Relaxed surfaces of TlAcW2O8 (I-4)

Miller indices refer to the conventional cell with roughly a = 5.6 Å, c = 12.3 Å. A slab's termination, or an adsorbate's site, needn't be the most stable one. Unless it was free, the lattice is the bulk crystal's, which may come from another functional.

A (112) slab (4 Ac, 32 O, 4 Tl and 8 W atoms), relaxed in r2SCAN with the first 21 atoms held:
48
Lattice="7.3094 0 0 0 7.9527 0 0 0 29.2935" pbc="T T F"
O 6.768 3.518 12.405
O 4.025 2.597 12.817
Tl 5.146 0 12.998
Ac 1.492 1.988 12.998
W 5.146 3.976 12.998
W 1.492 5.965 12.998
O 2.431 7.456 13.271
O 2.125 4.473 13.744
O 7.203 6.246 13.739
O 6.662 1.707 14.573
O 5.267 4.435 14.721
O 2.361 1.38 15.384
O 4.605 7.494 15.741
O 1.862 6.573 16.154
W 2.983 0 16.334
W 6.638 1.988 16.334
Tl 2.983 3.976 16.334
Ac 6.638 5.965 16.334
O 0.268 3.479 16.608
O 7.271 0.497 17.08
O 5.04 2.27 17.075
O 2.804 2.076 7.963
O 6.826 1.244 8.821
O 1.582 7.212 8.952
Tl 7.222 3.749 9.16
W 3.393 2.216 9.572
O 4.478 3.674 9.603
O 6.099 6.52 9.558
W 0.061 7.79 9.697
Ac 3.664 6.135 9.858
O 4.055 0.636 10.16
O 1.974 2.639 10.589
O 1.507 5.654 11.244
O 0.302 0.34 11.412
O 4.499 5.368 12.072
O 4.623 5.708 17.883
O 3.072 0.461 18.055
O 0.138 5.437 18.704
O 2.328 3.237 19.19
O 6.845 2.619 19.361
Ac 4.47 2.061 19.512
W 0.718 3.964 19.619
W 4.305 5.97 19.629
O 2.573 6.028 19.884
Tl 0.699 7.73 19.86
O 5.027 7.545 20.177
O 4.864 4.493 20.443
O 0.695 4.29 21.3

A (100) slab (4 Ac, 32 O, 4 Tl and 8 W atoms), relaxed in r2SCAN with the first 18 atoms held:
48
Lattice="5.6234 0 0 0 12.2664 0 0 0 26.835" pbc="T T F"
O 4.112 5.094 11.36
Tl 2.812 0 12.012
Ac 0 3.067 12.012
W 2.812 6.133 12.012
W 0 9.2 12.012
O 1.512 5.094 12.663
O 4.37 10.137 12.867
O 3.463 7.172 13.312
O 0.855 8.262 13.265
O 4.972 1.039 13.523
O 1.956 2.129 13.57
O 4.065 4.004 13.968
O 1.3 11.228 14.172
W 0 0 14.823
W 2.812 3.067 14.823
Tl 0 6.133 14.823
Ac 2.812 9.2 14.823
O 4.323 11.228 15.475
O 4.885 0.737 8.032
O 3.46 3.795 8.194
O 1.899 1.306 8.462
O 1.363 10.924 8.543
Tl 5.148 5.5 8.858
W 0.191 12.177 9.21
W 2.498 2.765 9.252
Ac 2.862 9.375 9.52
O 1.071 3.753 9.814
O 4.557 10.984 9.877
O 0.503 0.926 10.689
O 3.457 2.375 10.713
O 2.195 7.143 10.664
O 4.849 8.2 10.76
O 1.352 10.113 11.256
O 1.46 3.98 15.579
O 3.586 2.067 16.075
O 2.309 7.06 16.146
O 4.978 8.508 16.122
O 0.617 1.01 16.171
O 3.878 4.85 16.958
O 1.741 9.886 17.021
Ac 5.573 3.242 17.315
W 2.621 6.044 17.625
W 0.313 8.898 17.583
Tl 3.287 11.634 17.977
O 1.448 4.791 18.292
O 0.913 7.439 18.373
O 4.976 9.928 18.641
O 3.55 6.87 18.803

A (101) slab (2 Ac, 16 O, 2 Tl and 4 W atoms), relaxed in r2SCAN with the first 12 atoms held:
24
Lattice="5.6234 0 0 -2.8117 6.747 0 0 0 27.8904" pbc="T T F"
Ac 0 1.616 11.986
O -1.512 3.731 12.239
O 2.16 5.89 12.515
O 1.956 0.114 13.012
W 2.812 4.404 13.264
O 1.512 3.188 13.423
O 4.065 1.653 14.155
W 2.812 0.444 14.542
O 3.463 4.806 14.879
O 0.855 5.817 15.291
O 1.558 0.94 15.71
Tl 0 3.232 15.82
O 3.28 3.146 8.044
O 2.248 0.401 8.113
Tl -0.193 4.591 8.284
W 2.778 1.79 9.063
O 4.156 1.273 10.076
O 1.437 2.332 10.138
Ac 2.812 6.047 16.999
O 4.033 1.11 17.323
O 2.406 3.605 17.659
W 2.748 1.933 18.317
O 1.338 0.823 18.448
O 3.397 2.132 19.883

A (123) slab (5 Ac, 40 O, 5 Tl and 10 W atoms), relaxed in r2SCAN with the first 27 atoms held:
60
Lattice="7.3094 0 0 -2.1631 12.3868 0 0 0 28.3818" pbc="T T F"
O 3.605 8.383 11.913
O 6.004 1.118 12.184
Ac 6.638 3.712 12.234
O 4.104 3.175 12.571
O -1.237 11.799 12.667
W 2.983 1.797 12.769
O -0.696 8.287 12.783
O 1.361 2.399 13.216
W 4.475 12.27 13.305
O 0.699 5.62 13.376
O 3.535 10.76 13.443
Tl 0.82 10.355 13.84
O 3.605 0.724 14.056
O 3.841 5.846 14.326
Ac 4.475 8.44 14.376
O 1.941 7.903 14.713
O 6.073 4.14 14.809
O 6.613 0.628 14.925
W 0.82 6.525 14.911
W 4.475 4.611 15.447
O -0.802 7.127 15.358
O -1.464 10.348 15.518
O 3.535 3.101 15.585
Tl 0.82 2.696 15.982
O 1.442 5.453 16.198
Ac 4.475 0.781 16.518
O 1.678 10.574 16.468
O 0.764 3.069 7.325
O 1.486 0.625 8.665
W 1.381 2.434 8.796
O 3.012 3.094 9.089
O 3.104 8.632 9.118
Tl 4.818 1.336 9.403
Tl 3.339 6.064 9.848
O -1.081 8.659 9.989
O 0.238 2.906 10.139
Ac -0.691 11.196 10.271
O 4.204 10.904 10.474
W 3.08 9.497 10.624
O 1.2 7.172 10.85
O 1.44 10.204 10.895
O 5.936 5.905 11.135
O 2.894 0.895 11.234
W -0.486 7.481 11.189
O 1.988 0.331 16.859
O 3.885 8.672 16.913
W -1.34 11.336 17.013
O 4.438 5.39 17.058
O 4.361 11.961 17.446
W 2.365 9.346 17.602
O 5.34 2.678 17.899
O 1.377 7.852 18.02
O -0.792 10.258 18.286
Ac 2.245 5.608 18.466
Tl -1.34 7.817 18.462
O -0.073 4.796 18.893
O 2.756 10.089 19.095
W 5.719 3.828 19.244
O 4.245 4.79 19.691
O 6.088 2.867 20.605
